Relaxed crystal structures

CsSe4 (Pbcm), relaxed in r2SCAN+rVV10:
{"group": "Pbcm", "cell": {"a": 10.042, "b": 13.835, "c": 18.917}, "sites": [["Cs", "4c", 0.0875, 0.25, 0], ["Cs", "4c", 0.6317, 0.25, 0], ["Cs", "4d", 0.1542, 0.1155, 0.25], ["Cs", "4d", 0.4748, 0.8988, 0.25], ["Se", "4d", 0.0421, 0.3884, 0.25], ["Se", "4d", 0.3072, 0.6484, 0.25], ["Se", "8e", 0.1086, 0.5358, 0.5677], ["Se", "8e", 0.1648, 0.6575, 0.6489], ["Se", "8e", 0.1766, 0.602, 0.1511], ["Se", "8e", 0.1967, 0.0701, 0.6522], ["Se", "8e", 0.3175, 0.0157, 0.0204], ["Se", "8e", 0.3614, 0.2495, 0.1249], ["Se", "8e", 0.4315, 0.0884, 0.1152]]}

CsS4 (Pbcm), relaxed in r2SCAN+rVV10:
{"group": "Pbcm", "cell": {"a": 9.991, "b": 13.076, "c": 17.571}, "sites": [["Cs", "4c", 0.0737, 0.25, 0], ["Cs", "4c", 0.6259, 0.25, 0], ["Cs", "4d", 0.1517, 0.1058, 0.25], ["Cs", "4d", 0.4675, 0.8908, 0.25], ["S", "4d", 0.0794, 0.4025, 0.25], ["S", "4d", 0.2981, 0.6443, 0.25], ["S", "8e", 0.1415, 0.5331, 0.5595], ["S", "8e", 0.161, 0.6421, 0.642], ["S", "8e", 0.1856, 0.6017, 0.1558], ["S", "8e", 0.2016, 0.0577, 0.6571], ["S", "8e", 0.3322, 0.0166, 0.0263], ["S", "8e", 0.3533, 0.241, 0.1229], ["S", "8e", 0.4199, 0.0938, 0.1163]]}

CsTe4 (Pbcm), relaxed in r2SCAN+rVV10:
{"group": "Pbcm", "cell": {"a": 10.618, "b": 14.826, "c": 21.314}, "sites": [["Cs", "4c", 0.1178, 0.25, 0], ["Cs", "4c", 0.6298, 0.25, 0], ["Cs", "4d", 0.1591, 0.1101, 0.25], ["Cs", "4d", 0.4837, 0.9039, 0.25], ["Te", "4d", 0.0343, 0.3783, 0.25], ["Te", "4d", 0.3364, 0.659, 0.25], ["Te", "8e", 0.0747, 0.5349, 0.5702], ["Te", "8e", 0.182, 0.6566, 0.6528], ["Te", "8e", 0.178, 0.6141, 0.1504], ["Te", "8e", 0.2075, 0.0769, 0.65], ["Te", "8e", 0.304, 0.0122, 0.0113], ["Te", "8e", 0.3777, 0.2447, 0.13], ["Te", "8e", 0.4457, 0.0662, 0.1116]]}

RbSe4 (Pbcm), relaxed in r2SCAN+rVV10:
{"group": "Pbcm", "cell": {"a": 9.811, "b": 13.794, "c": 18.361}, "sites": [["Rb", "4c", 0.0932, 0.25, 0], ["Rb", "4c", 0.6108, 0.25, 0], ["Rb", "4d", 0.1463, 0.1132, 0.25], ["Rb", "4d", 0.4767, 0.8853, 0.25], ["Se", "4d", 0.0331, 0.3789, 0.25], ["Se", "4d", 0.3055, 0.6405, 0.25], ["Se", "8e", 0.1116, 0.5451, 0.5646], ["Se", "8e", 0.1735, 0.6705, 0.6449], ["Se", "8e", 0.1724, 0.5943, 0.1478], ["Se", "8e", 0.1933, 0.0789, 0.6505], ["Se", "8e", 0.3277, 0.0079, 0.0202], ["Se", "8e", 0.356, 0.2407, 0.1285], ["Se", "8e", 0.4308, 0.0786, 0.1229]]}

RbTe4 (Pbcm), relaxed in r2SCAN+rVV10:
{"group": "Pbcm", "cell": {"a": 10.39, "b": 15.099, "c": 20.587}, "sites": [["Rb", "4c", 0.1293, 0.25, 0], ["Rb", "4c", 0.6132, 0.25, 0], ["Rb", "4d", 0.1468, 0.1025, 0.25], ["Rb", "4d", 0.4748, 0.8727, 0.25], ["Te", "4d", 0.0324, 0.3588, 0.25], ["Te", "4d", 0.3332, 0.6393, 0.25], ["Te", "8e", 0.0758, 0.5555, 0.5658], ["Te", "8e", 0.18, 0.6847, 0.6455], ["Te", "8e", 0.1733, 0.5922, 0.1467], ["Te", "8e", 0.2118, 0.0951, 0.6491], ["Te", "8e", 0.3141, -0.0055, 0.0117], ["Te", "8e", 0.3741, 0.225, 0.1324], ["Te", "8e", 0.4342, 0.0462, 0.1242]]}

CsSe4 (P21/c), relaxed in r2SCAN+rVV10:
{"group": "P2_1/c", "cell": {"a": 7.337, "b": 6.663, "c": 12.916, "beta": 96.87}, "sites": [["Cs", "4e", 0.1352, 0.1089, 0.3469], ["Se", "4e", 0.1193, 0.596, 0.4692], ["Se", "4e", 0.3571, 0.5004, 0.2101], ["Se", "4e", 0.375, 0.5464, 0.6225], ["Se", "4e", 0.4535, 0.2064, 0.5806]]}

CsTe4 (P21/c), relaxed in r2SCANh:
{"group": "P2_1/c", "cell": {"a": 8.001, "b": 7.352, "c": 14.511, "beta": 94.5}, "sites": [["Cs", "4e", 0.1468, 0.1222, 0.3521], ["Te", "4e", 0.1262, 0.608, 0.4693], ["Te", "4e", 0.3452, 0.515, 0.2132], ["Te", "4e", 0.3759, 0.5537, 0.6253], ["Te", "4e", 0.4535, 0.194, 0.5731]]}

RbTe4 (P21/c), relaxed in r2SCAN+rVV10:
{"group": "P2_1/c", "cell": {"a": 7.714, "b": 7.205, "c": 14.014, "beta": 92.76}, "sites": [["Rb", "4e", 0.1502, 0.1201, 0.3557], ["Te", "4e", 0.1261, 0.6206, 0.4676], ["Te", "4e", 0.3246, 0.5114, 0.2159], ["Te", "4e", 0.3761, 0.5619, 0.6281], ["Te", "4e", 0.4487, 0.1916, 0.5662]]}
